Relaxed structures: Pn-3m Cu2O(111) on Fd-3m Mg2GeO4(111)

2 cells of Cu2O(111) on 2 of Mg2GeO4(111), with [10-1] along [1-10]; the film is strained by −3.0% and −3.0% in the plane and +5.2% along its normal. The learned potential PET-MAD placed the film on the substrate, for up to three pairs of terminations. DFT then relaxed up to 6 Å on each side of the interface, with the rest of the substrate held and the rest of the film rigid, and the same atoms of each slab alone.

The interface (72 Cu, 16 Ge, 32 Mg and 100 O atoms), relaxed in r2SCAN+rVV10:
220
Lattice="-2.9065 5.0342 0 -8.7195 -5.0342 0 0 0 56" pbc="T T F"
O -7.087 -2.017 7.186
O -6.61 2.137 7.214
O -1.329 2.263 7.279
O -4.375 4.054 7.438
O -4.338 -0.145 7.568
Mg -5.546 -3.05 7.845
Ge -3.126 -1.464 7.914
Ge -8.519 -2.513 7.973
Mg -2.966 1.706 8.206
O -7.826 -4.207 8.604
Ge -0.516 -0.25 8.778
Ge -5.669 -0.011 8.904
O -7.281 0.723 9.36
O -5.74 -1.728 9.505
O -8.689 -1.785 9.637
O -1.677 0.807 9.578
O -2.949 3.292 9.565
O -2.953 -1.613 9.693
O -4.448 0.969 9.722
Mg -8.618 -0.08 10.667
Mg -7.248 2.45 10.702
Mg -1.476 2.488 10.716
Mg -7.2 -2.466 10.773
Mg -3.016 0.046 10.818
Mg -4.381 2.572 10.801
O -8.687 -3.374 11.902
O -10.169 -0.807 11.871
O -7.254 -0.847 11.941
O -8.721 1.625 11.891
O -4.394 -0.876 11.97
O -1.469 -0.806 11.967
O -5.851 1.676 11.97
O -2.915 1.713 11.965
Ge -5.813 0 12.527
Ge 0 0 12.527
Mg -8.72 -1.678 13.121
Mg -2.907 -1.678 13.121
Ge -5.813 -3.356 13.714
Ge -2.907 1.678 13.714
O -10.17 -2.515 14.308
O -7.269 -2.515 14.308
O -4.357 -2.516 14.308
O -8.72 -0.003 14.308
O -5.813 0 14.311
O -2.907 -0.003 14.308
O 0 0 14.311
O -4.362 2.519 14.308
Mg -8.72 -3.356 15.494
Mg -10.173 -0.839 15.494
Mg -7.266 -0.839 15.494
Mg -4.36 -0.839 15.494
Mg -1.453 -0.839 15.494
Mg -5.813 1.678 15.494
O -7.269 -4.197 16.679
O -8.72 -1.678 16.677
O -5.813 -1.675 16.679
O -2.907 -1.678 16.677
O -7.264 0.837 16.679
O -4.362 0.837 16.679
O -1.451 0.838 16.679
O -2.906 3.359 16.679
Ge -5.813 -3.356 17.274
Ge -2.907 1.678 17.274
Mg -5.813 0 17.867
Mg 0 0 17.867
Ge -8.72 -1.678 18.46
Ge -2.907 -1.678 18.46
O -8.72 -3.359 19.055
O -5.813 -3.356 19.057
O -10.175 -0.837 19.055
O -7.264 -0.837 19.055
O -4.362 -0.838 19.055
O -1.451 -0.837 19.055
O -5.813 1.675 19.055
O -2.907 1.678 19.057
Mg -7.266 -4.195 20.24
Mg -5.813 -1.678 20.24
Mg -7.266 0.839 20.24
Mg -4.36 0.839 20.24
Mg -1.453 0.839 20.24
Mg -2.907 3.356 20.24
O -7.247 -2.524 21.42
O -8.724 0.024 21.413
O -5.825 -0.01 21.436
O -2.895 0.002 21.437
O -0.002 0.003 21.42
O -4.358 2.525 21.441
O -1.462 2.513 21.412
O -4.356 -2.51 21.455
Ge -8.713 -1.669 21.942
Ge -2.903 -1.672 22.055
Mg -2.906 1.682 22.632
Mg -5.786 -3.329 22.675
Ge -5.828 -0.012 23.225
Ge -0.023 -0.004 23.195
O -8.719 -1.678 23.688
O -7.322 -4.215 23.849
O -2.898 -1.672 23.836
O -7.269 0.805 23.843
O -4.361 0.812 23.752
O -5.802 -1.645 23.908
O -1.437 0.82 23.86
O -2.922 3.393 23.85
Mg -10.129 -2.477 24.923
Mg -8.74 -0.039 24.946
Mg -7.299 -2.494 24.967
Mg -3.017 0.016 24.995
Mg -4.419 2.396 24.993
Mg -7.18 2.433 25.237
O -8.84 1.606 25.988
O -2.798 1.757 25.951
O -8.744 -1.698 26.149
O -5.67 1.605 26.218
O -3.801 -0.985 26.531
Cu -5.267 -0.15 27.368
Cu -6.286 -3.258 27.742
Cu -8.116 -0.786 27.69
Cu -2.343 -0.507 27.653
Cu -3.295 2.088 27.653
Cu -6.479 2.294 27.906
Cu -9.513 -2.763 28.006
Cu -10.636 -0.564 28.139
O -0.731 0.305 28.184
O -6.795 0.355 28.368
O -3.77 2.176 29.42
O -6.585 -2.961 29.514
Cu -0.791 0.409 30.049
Cu -5.245 3.046 30.047
Cu -8.098 -2.124 30.094
Cu -5.08 -2.069 30.06
Cu -3.749 0.503 30.141
Cu -2.237 2.914 30.115
Cu -9.496 0.384 30.212
Cu -6.62 0.403 30.162
O -9.519 -1.307 30.92
O -3.725 -1.155 30.896
O -0.789 0.432 31.932
O -6.596 0.434 31.996
Cu -8.053 -3.761 32.721
Cu -9.505 -1.245 32.722
Cu -6.6 -1.247 32.717
Cu -3.692 -1.245 32.722
Cu -8.054 1.272 32.721
Cu -5.147 1.273 32.721
Cu -2.241 1.272 32.721
Cu -3.694 3.787 32.717
O -6.6 -2.923 33.454
O -3.694 2.111 33.454
O -9.507 -1.245 34.564
O -3.694 -1.245 34.564
Cu -9.507 -2.925 35.292
Cu -6.599 -2.923 35.297
Cu -10.96 -0.406 35.296
Cu -8.053 -0.405 35.296
Cu -5.148 -0.406 35.296
Cu -2.24 -0.405 35.296
Cu -6.6 2.109 35.292
Cu -3.692 2.111 35.297
O -6.6 0.433 36.029
O -0.787 0.433 36.029
O -6.601 -2.923 37.14
O -3.694 2.111 37.14
Cu -8.054 -2.084 37.872
Cu -5.147 -2.083 37.872
Cu -9.507 0.431 37.867
Cu -6.599 0.433 37.873
Cu -3.694 0.431 37.867
Cu -0.786 0.433 37.873
Cu -5.148 2.95 37.872
Cu -2.24 2.951 37.872
O -9.507 -1.245 38.605
O -3.694 -1.245 38.605
O -6.601 0.433 39.715
O -0.788 0.433 39.715
Cu -8.053 -3.761 40.447
Cu -9.505 -1.245 40.448
Cu -6.6 -1.247 40.443
Cu -3.692 -1.245 40.448
Cu -8.054 1.272 40.447
Cu -5.147 1.273 40.447
Cu -2.241 1.272 40.447
Cu -3.694 3.787 40.443
O -6.6 -2.923 41.18
O -3.694 2.111 41.18
O -9.507 -1.245 42.291
O -3.694 -1.245 42.291
Cu -9.507 -2.925 43.018
Cu -6.599 -2.923 43.023
Cu -10.96 -0.406 43.023
Cu -8.053 -0.405 43.022
Cu -5.148 -0.406 43.023
Cu -2.24 -0.405 43.022
Cu -6.6 2.109 43.018
Cu -3.692 2.111 43.023
O -6.6 0.433 43.756
O -0.787 0.433 43.756
O -6.609 -2.937 44.841
O -3.703 2.097 44.841
Cu -8.094 -2.066 45.463
Cu -5.127 -2.111 45.521
Cu -2.221 2.924 45.521
Cu -5.188 2.968 45.463
Cu -6.56 0.287 45.598
Cu -0.747 0.287 45.598
Cu -9.488 0.421 45.569
Cu -3.675 0.421 45.569
O -9.523 -1.251 46.276
O -3.71 -1.251 46.276
O -6.47 0.079 47.438
O -0.657 0.079 47.438
Cu -9.151 -2.026 47.965
Cu -6.244 3.009 47.965
Cu -7.883 -4.088 48.091
Cu -6.547 -1.654 48.069
Cu -4.977 0.946 48.091
Cu -7.932 1.016 48.055
Cu -2.119 1.016 48.055
Cu -3.64 3.38 48.069
O -6.464 -3.279 48.853
O -3.557 1.755 48.853

The strained slab of Pn-3m Cu2O(111) alone (72 Cu and 36 O atoms), relaxed in r2SCAN+rVV10:
108
Lattice="-2.9065 5.0342 0 -8.7195 -5.0342 0 0 0 35.84" pbc="T T F"
O -9.077 -1.318 6.936
O -3.556 -0.81 6.949
Cu -9.085 -2.96 7.676
Cu -10.544 -0.609 7.719
Cu -7.816 -0.293 7.708
Cu -2.036 -0.229 7.718
Cu -4.991 -0.007 7.684
Cu -6.591 2.597 7.727
Cu -6.179 -2.113 7.911
Cu -2.778 2.103 7.912
O -0.387 0.337 8.307
O -6.506 0.849 8.309
O -6.54 -3.063 9.512
O -3.805 2.261 9.497
Cu -9.393 0.299 10.214
Cu -0.635 0.398 10.158
Cu -6.573 0.607 10.159
Cu -5.222 3.147 10.205
Cu -7.974 -2.225 10.277
Cu -5.199 -2.096 10.325
Cu -3.792 0.604 10.271
Cu -2.303 2.94 10.322
O -9.452 -1.375 10.94
O -3.788 -1.098 10.941
O -6.612 0.442 12.005
O -0.801 0.445 12.005
Cu -8.065 -3.751 12.758
Cu -9.517 -1.234 12.759
Cu -6.612 -1.236 12.754
Cu -3.704 -1.234 12.759
Cu -8.066 1.283 12.758
Cu -5.158 1.284 12.758
Cu -2.253 1.283 12.758
Cu -3.705 3.798 12.754
O -6.612 -2.912 13.491
O -3.705 2.122 13.491
O -9.519 -1.234 14.602
O -3.706 -1.234 14.602
Cu -9.518 -2.914 15.329
Cu -6.611 -2.912 15.335
Cu -10.972 -0.395 15.334
Cu -8.065 -0.394 15.334
Cu -5.159 -0.395 15.334
Cu -2.252 -0.394 15.334
Cu -6.612 2.12 15.329
Cu -3.704 2.122 15.335
O -6.612 0.444 16.067
O -0.799 0.444 16.067
O -6.612 -2.912 17.177
O -3.706 2.122 17.177
Cu -8.066 -2.074 17.909
Cu -5.158 -2.072 17.909
Cu -9.518 0.442 17.905
Cu -6.611 0.444 17.91
Cu -3.705 0.442 17.905
Cu -0.798 0.444 17.91
Cu -5.159 2.961 17.909
Cu -2.252 2.962 17.909
O -9.518 -1.234 18.642
O -3.705 -1.234 18.642
O -6.612 0.444 19.753
O -0.799 0.444 19.753
Cu -8.065 -3.751 20.484
Cu -9.517 -1.234 20.485
Cu -6.612 -1.236 20.48
Cu -3.704 -1.234 20.485
Cu -8.066 1.283 20.484
Cu -5.158 1.284 20.484
Cu -2.253 1.283 20.484
Cu -3.705 3.798 20.48
O -6.612 -2.912 21.217
O -3.705 2.122 21.217
O -9.519 -1.234 22.328
O -3.706 -1.234 22.328
Cu -9.518 -2.914 23.055
Cu -6.611 -2.912 23.061
Cu -10.972 -0.395 23.06
Cu -8.065 -0.394 23.06
Cu -5.159 -0.395 23.06
Cu -2.252 -0.394 23.06
Cu -6.612 2.12 23.055
Cu -3.704 2.122 23.061
O -6.612 0.444 23.793
O -0.799 0.444 23.793
O -6.621 -2.926 24.878
O -3.714 2.108 24.878
Cu -8.106 -2.055 25.5
Cu -5.199 2.979 25.5
Cu -5.139 -2.1 25.558
Cu -6.572 0.298 25.635
Cu -0.759 0.298 25.635
Cu -9.499 0.432 25.606
Cu -3.687 0.432 25.606
Cu -2.232 2.934 25.558
O -9.535 -1.24 26.314
O -3.722 -1.24 26.314
O -6.482 0.09 27.475
O -0.669 0.09 27.475
Cu -9.162 -2.015 28.002
Cu -6.256 3.019 28.002
Cu -7.895 -4.077 28.128
Cu -6.558 -1.643 28.107
Cu -7.943 1.027 28.092
Cu -4.988 0.957 28.128
Cu -2.13 1.027 28.092
Cu -3.652 3.391 28.107
O -6.476 -3.268 28.89
O -3.569 1.766 28.89

The interface (72 Cu, 16 Ge, 32 Mg and 100 O atoms), relaxed in r2SCAN+rVV10:
220
Lattice="-2.9065 5.0342 0 -8.7195 -5.0342 0 0 0 56" pbc="T T F"
Mg -1.408 0.758 7.442
Mg -5.671 1.208 7.431
Mg -10.116 0.498 7.453
O -7.087 2.424 7.937
O -7.27 -2.732 7.997
O -10.069 -2.471 7.982
O -3.069 0.146 7.986
O -4.537 2.697 7.957
O -8.505 -0.125 8.059
O -2.931 4.897 8.255
O -5.716 -0.361 8.362
Ge -8.573 -1.768 8.666
Ge -3.042 -1.487 8.666
Mg -5.611 -3.22 9.126
Mg -3.115 1.926 9.109
Ge -5.807 -0.055 10.037
Ge -0.004 0.004 10.024
O -1.484 0.866 10.444
O -8.68 -1.718 10.457
O -2.95 -1.597 10.451
O -10.141 0.819 10.472
O -7.256 0.853 10.518
O -4.366 0.902 10.507
O -2.926 3.346 10.526
O -5.799 -1.751 10.581
Mg -8.702 -0.004 11.642
Mg -7.254 -2.553 11.678
Mg -2.925 0.039 11.652
Mg -7.264 2.504 11.703
Mg -4.376 2.527 11.687
Mg -1.453 2.509 11.654
O -8.72 -3.353 12.873
O -5.813 -3.356 12.871
O -10.17 -0.841 12.873
O -7.269 -0.841 12.873
O -4.357 -0.841 12.873
O -1.456 -0.841 12.873
O -5.813 1.681 12.873
O -2.907 1.678 12.871
Ge -5.813 0 13.468
Ge 0 0 13.468
Mg -8.72 -1.678 14.061
Mg -2.907 -1.678 14.061
Ge -5.813 -3.356 14.654
Ge -2.907 1.678 14.654
O -10.17 -2.515 15.249
O -7.269 -2.515 15.249
O -4.357 -2.516 15.249
O -8.72 -0.003 15.249
O -2.907 -0.003 15.249
O -4.362 2.519 15.249
O -5.813 0 15.251
O 0 0 15.251
Mg -8.72 -3.356 16.434
Mg -10.173 -0.839 16.434
Mg -7.266 -0.839 16.434
Mg -4.36 -0.839 16.434
Mg -1.453 -0.839 16.434
Mg -5.813 1.678 16.434
O -7.269 -4.197 17.62
O -8.72 -1.678 17.617
O -5.813 -1.675 17.62
O -2.907 -1.678 17.617
O -7.264 0.837 17.62
O -4.362 0.837 17.62
O -1.451 0.838 17.62
O -2.906 3.359 17.62
Ge -5.813 -3.356 18.214
Ge -2.907 1.678 18.214
Mg -5.813 0 18.807
Mg 0 0 18.807
Ge -8.72 -1.678 19.401
Ge -2.907 -1.678 19.401
O -8.72 -3.359 19.995
O -5.813 -3.356 19.997
O -10.175 -0.837 19.995
O -7.264 -0.837 19.995
O -4.362 -0.838 19.995
O -1.451 -0.837 19.995
O -5.813 1.675 19.995
O -2.907 1.678 19.997
Mg -5.828 -1.671 21.175
Mg -10.155 0.837 21.225
Mg -7.286 0.84 21.202
Mg -4.34 0.838 21.152
Mg -1.465 0.83 21.233
Mg -2.885 3.343 21.181
O -4.418 -2.512 22.278
O -4.32 2.501 22.265
O -7.246 -2.534 22.386
O -8.735 -0.002 22.432
O -2.93 0.017 22.406
O -5.774 0.067 22.387
O -1.497 2.482 22.385
O -11.594 0.003 22.506
Ge -5.822 3.305 22.802
Ge -8.737 -1.718 22.899
Mg -5.757 -3.149 23.715
Mg -3.087 1.726 23.683
Ge -5.816 0.155 24.163
Ge -2.881 4.949 24.287
O -5.708 2.982 24.457
O -8.757 -1.847 24.636
O -5.91 -1.5 24.745
O -7.271 0.911 24.709
O -1.475 0.701 24.877
O -2.876 3.311 24.902
O -4.333 0.692 25.076
O -10.229 0.662 25.232
Mg -2.843 -0.587 25.531
Mg -8.399 -0.266 25.595
Mg -10.097 -2.606 25.756
Cu -5.795 -1.741 26.556
Cu -4.726 0.879 26.999
Cu -7.604 -4.205 27.143
O -2.171 -1.048 27.296
O -7.5 -0.665 27.292
Cu -3.458 3.276 27.69
Cu -8.912 -1.574 27.946
Cu -1.968 0.658 27.927
Cu -7.873 0.994 27.914
O -1.783 2.502 27.853
Cu -3.73 -1.72 27.952
O -5.444 -2.313 28.281
O -4.862 0.874 28.942
O -7.812 -4.185 29.062
Cu -1.9 2.535 29.808
Cu -3.494 0.042 29.936
Cu -0.489 -0.035 29.91
Cu -6.286 0.086 29.869
Cu -4.862 2.479 29.882
Cu -7.784 -2.563 29.994
Cu -5.057 -2.402 30.04
Cu -9.286 0.032 29.973
O -1.991 -0.851 30.643
O -7.747 -0.808 30.641
O -1.916 2.511 31.69
O -4.811 -2.525 31.82
Cu -9.176 -3.364 32.466
Cu -6.272 -3.363 32.47
Cu -10.631 -0.845 32.47
Cu -7.726 -0.846 32.471
Cu -4.818 -0.845 32.47
Cu -1.913 -0.846 32.471
Cu -6.27 1.671 32.466
Cu -3.366 1.672 32.47
O -7.725 -4.202 33.203
O -4.818 0.833 33.203
O -7.724 -0.845 34.313
O -1.911 -0.845 34.313
Cu -7.726 -4.202 35.046
Cu -9.179 -1.684 35.045
Cu -6.27 -1.685 35.041
Cu -3.366 -1.684 35.045
Cu -7.724 0.833 35.045
Cu -4.819 0.832 35.046
Cu -1.911 0.833 35.045
Cu -3.363 3.349 35.041
O -4.818 -2.524 35.778
O -1.912 2.511 35.778
O -7.724 -4.201 36.889
O -4.818 0.833 36.889
Cu -7.724 -2.523 37.621
Cu -4.819 -2.524 37.622
Cu -9.176 -0.007 37.616
Cu -6.272 -0.006 37.621
Cu -3.363 -0.007 37.616
Cu -0.459 -0.006 37.621
Cu -4.818 2.511 37.621
Cu -1.913 2.51 37.622
O -7.725 -0.845 38.354
O -1.912 -0.845 38.354
O -4.818 -2.523 39.464
O -1.911 2.511 39.464
Cu -9.176 -3.364 40.192
Cu -6.272 -3.363 40.196
Cu -10.631 -0.845 40.196
Cu -7.726 -0.846 40.197
Cu -4.818 -0.845 40.196
Cu -1.913 -0.846 40.197
Cu -6.27 1.671 40.192
Cu -3.366 1.672 40.196
O -7.725 -4.202 40.929
O -4.818 0.833 40.929
O -7.724 -0.845 42.04
O -1.911 -0.845 42.04
Cu -7.726 -4.202 42.772
Cu -9.179 -1.684 42.771
Cu -6.27 -1.685 42.767
Cu -3.366 -1.684 42.771
Cu -7.724 0.833 42.772
Cu -4.819 0.832 42.772
Cu -1.911 0.833 42.772
Cu -3.363 3.349 42.767
O -4.818 -2.524 43.504
O -1.912 2.511 43.504
O -7.708 -4.201 44.59
O -4.802 0.833 44.59
Cu -7.72 -2.479 45.212
Cu -4.813 2.555 45.212
Cu -4.712 -2.631 45.347
Cu -9.177 -0.029 45.318
Cu -6.258 -0.037 45.27
Cu -3.364 -0.029 45.318
Cu -0.445 -0.037 45.27
Cu -1.805 2.403 45.347
O -7.711 -0.834 46.025
O -1.898 -0.834 46.025
O -7.484 2.221 47.187
O -1.671 2.221 47.187
Cu -7.227 -1.544 47.714
Cu -4.32 3.49 47.714
Cu -8.851 -3.614 47.819
Cu -10.47 -1.079 47.804
Cu -4.657 -1.079 47.804
Cu -8.981 1.361 47.84
Cu -5.944 1.421 47.819
Cu -3.168 1.361 47.84
O -10.391 0.537 48.602
O -4.578 0.536 48.602

The interface (72 Cu, 16 Ge, 32 Mg and 100 O atoms), relaxed in r2SCAN+rVV10:
220
Lattice="-2.9065 5.0342 0 -8.7195 -5.0342 0 0 0 56" pbc="T T F"
O -11.607 0.004 7.235
O -3.005 1.613 7.388
O -8.631 1.728 7.427
Mg -7.3 -4.212 8.209
Mg -1.429 0.82 8.172
Mg -2.899 3.376 8.163
Mg -5.795 -1.788 8.523
Mg -7.354 0.906 8.523
Mg -4.239 0.907 8.55
O -10.143 -2.501 9.446
O -5.809 0.002 9.404
O -7.312 -2.503 9.533
O -8.73 -0.049 9.536
O -2.871 -0.033 9.587
O -7.205 2.551 9.629
O -4.369 2.562 9.585
O -8.698 -5.019 9.695
Ge -8.763 -1.705 10.162
Ge -5.761 3.384 10.244
Mg -2.811 1.734 10.709
Mg -8.814 1.623 10.751
Ge -5.814 0 11.317
Ge -0.003 -0.001 11.405
O -8.724 -1.681 11.948
O -5.819 -1.675 11.896
O -7.266 0.832 11.896
O -4.368 0.833 11.886
O -7.253 -4.188 12.015
O -1.466 0.851 11.993
O -2.902 3.34 11.993
O -5.811 3.356 12.012
Mg -7.266 -2.517 13.15
Mg -4.36 -2.517 13.15
Mg -8.72 0 13.15
Mg -2.907 0 13.15
Mg -4.36 2.517 13.15
Mg -1.453 2.517 13.15
O -8.72 -3.353 14.335
O -5.813 -3.356 14.333
O -10.17 -0.841 14.335
O -7.269 -0.841 14.335
O -4.357 -0.841 14.335
O -1.456 -0.841 14.335
O -5.813 1.681 14.335
O -2.907 1.678 14.333
Ge -5.813 0 14.93
Ge 0 0 14.93
Mg -8.72 -1.678 15.523
Mg -2.907 -1.678 15.523
Ge -5.813 -3.356 16.116
Ge -2.907 1.678 16.116
O -10.17 -2.515 16.711
O -7.269 -2.515 16.711
O -4.357 -2.516 16.711
O -8.72 -0.003 16.711
O -5.813 0 16.713
O -2.907 -0.003 16.711
O 0 0 16.713
O -4.362 2.519 16.711
Mg -8.72 -3.356 17.896
Mg -10.173 -0.839 17.896
Mg -7.266 -0.839 17.896
Mg -4.36 -0.839 17.896
Mg -1.453 -0.839 17.896
Mg -5.813 1.678 17.896
O -7.269 -4.197 19.082
O -8.72 -1.678 19.079
O -5.813 -1.675 19.082
O -2.907 -1.678 19.079
O -7.264 0.837 19.082
O -4.362 0.837 19.082
O -1.451 0.838 19.082
O -2.906 3.359 19.082
Ge -5.813 -3.356 19.676
Ge -2.907 1.678 19.676
Mg -5.813 0 20.269
Mg 0 0 20.269
Ge -8.72 -1.673 20.856
Ge -2.906 -1.677 20.861
O -8.725 -3.346 21.443
O -5.807 -3.349 21.456
O -10.166 -0.836 21.453
O -7.273 -0.836 21.453
O -4.354 -0.842 21.465
O -1.462 -0.835 21.453
O -5.816 1.686 21.462
O -2.916 1.681 21.457
Mg -7.264 -4.178 22.62
Mg -5.808 -1.68 22.641
Mg -1.469 0.857 22.641
Mg -2.915 3.353 22.644
Mg -7.267 0.845 22.656
Mg -4.362 0.845 22.67
O -8.72 -5.015 23.722
O -7.289 -2.492 23.83
O -5.821 -0.02 23.77
O -10.176 -2.496 23.855
O -8.723 0.049 23.869
O -2.906 0.01 23.874
O -7.264 2.495 23.925
O -4.364 2.526 23.863
Ge -8.736 -1.643 24.429
Ge -2.899 -1.664 24.462
Mg -5.93 -3.281 25.092
Mg -2.937 1.679 25.157
Ge -0.032 0.011 25.484
Ge -5.977 -0.033 25.564
O -10.21 0.801 26.15
O -2.885 3.429 26.146
O -5.747 -1.686 26.24
O -8.611 -1.556 26.236
O -4.487 0.791 26.166
O -1.385 0.88 26.165
O -5.739 3.395 26.284
Cu -7.875 0.105 27.06
Cu -7.038 2.535 27.338
Cu -9.915 -2.396 27.379
Cu -2.665 -0.05 27.549
Cu -4.26 2.79 27.528
Cu -7.195 -2.364 27.671
Cu -10.544 0.242 27.905
Cu -5.112 0.483 27.912
O -8.377 1.571 28.233
O -2.709 1.801 28.292
O -11.554 -0.105 29.392
O -5.765 -0.128 29.506
Cu -8.61 -3.386 29.925
Cu -4.383 4.09 29.856
Cu -7.258 -1.03 29.985
Cu -8.547 1.549 30.045
Cu -4.258 -0.942 30.12
Cu -2.784 1.63 30.083
Cu -10.16 -0.96 30.189
Cu -5.759 1.551 30.234
O -8.678 -1.796 30.832
O -5.706 3.27 30.834
O -8.652 1.554 31.902
O -2.831 1.55 31.923
Cu -8.648 -1.804 32.659
Cu -5.74 -1.803 32.658
Cu -10.101 0.714 32.658
Cu -7.192 0.713 32.654
Cu -4.288 0.714 32.658
Cu -1.379 0.713 32.654
Cu -5.741 3.23 32.659
Cu -2.833 3.231 32.658
O -5.74 -0.125 33.391
O -2.834 4.909 33.391
O -8.647 -1.803 34.502
O -5.74 3.231 34.502
Cu -7.192 -2.643 35.229
Cu -8.646 -0.125 35.234
Cu -5.741 -0.126 35.234
Cu -2.833 -0.125 35.234
Cu -7.194 2.392 35.233
Cu -4.285 2.391 35.229
Cu -1.381 2.392 35.233
Cu -2.835 4.908 35.234
O -8.647 1.553 35.967
O -2.834 1.553 35.967
O -5.74 -0.125 37.077
O -2.833 4.909 37.077
Cu -8.646 -3.481 37.809
Cu -10.098 -0.965 37.804
Cu -7.194 -0.964 37.809
Cu -4.285 -0.965 37.804
Cu -8.648 1.552 37.81
Cu -5.74 1.553 37.809
Cu -2.835 1.552 37.81
Cu -4.288 4.07 37.809
O -8.647 -1.803 38.542
O -5.74 3.231 38.542
O -8.647 1.553 39.652
O -2.833 1.553 39.652
Cu -8.648 -1.804 40.385
Cu -5.74 -1.803 40.384
Cu -10.101 0.714 40.384
Cu -7.192 0.713 40.38
Cu -4.288 0.714 40.384
Cu -1.379 0.713 40.38
Cu -5.741 3.23 40.385
Cu -2.833 3.231 40.384
O -5.74 -0.125 41.117
O -2.834 4.909 41.117
O -8.647 -1.803 42.228
O -5.74 3.231 42.228
Cu -7.192 -2.643 42.955
Cu -8.646 -0.125 42.96
Cu -5.741 -0.126 42.961
Cu -2.833 -0.125 42.96
Cu -7.194 2.392 42.96
Cu -4.285 2.391 42.955
Cu -1.381 2.392 42.96
Cu -2.835 4.908 42.961
O -8.647 1.553 43.693
O -2.834 1.553 43.693
O -11.537 -0.124 44.778
O -5.724 -0.124 44.778
Cu -8.642 -3.437 45.4
Cu -5.735 1.597 45.4
Cu -10.099 -0.986 45.506
Cu -7.18 -0.994 45.458
Cu -4.286 -0.986 45.506
Cu -8.54 1.445 45.535
Cu -2.727 1.445 45.535
Cu -4.274 4.04 45.458
O -8.633 -1.792 46.214
O -5.727 3.242 46.214
O -8.406 1.264 47.375
O -2.593 1.264 47.375
Cu -8.149 -2.502 47.902
Cu -5.242 2.532 47.902
Cu -5.58 -2.036 47.992
Cu -9.903 0.404 48.028
Cu -4.09 0.404 48.028
Cu -6.866 0.463 48.007
Cu -1.053 0.463 48.007
Cu -2.673 2.998 47.992
O -11.313 -0.421 48.79
O -5.5 -0.421 48.79
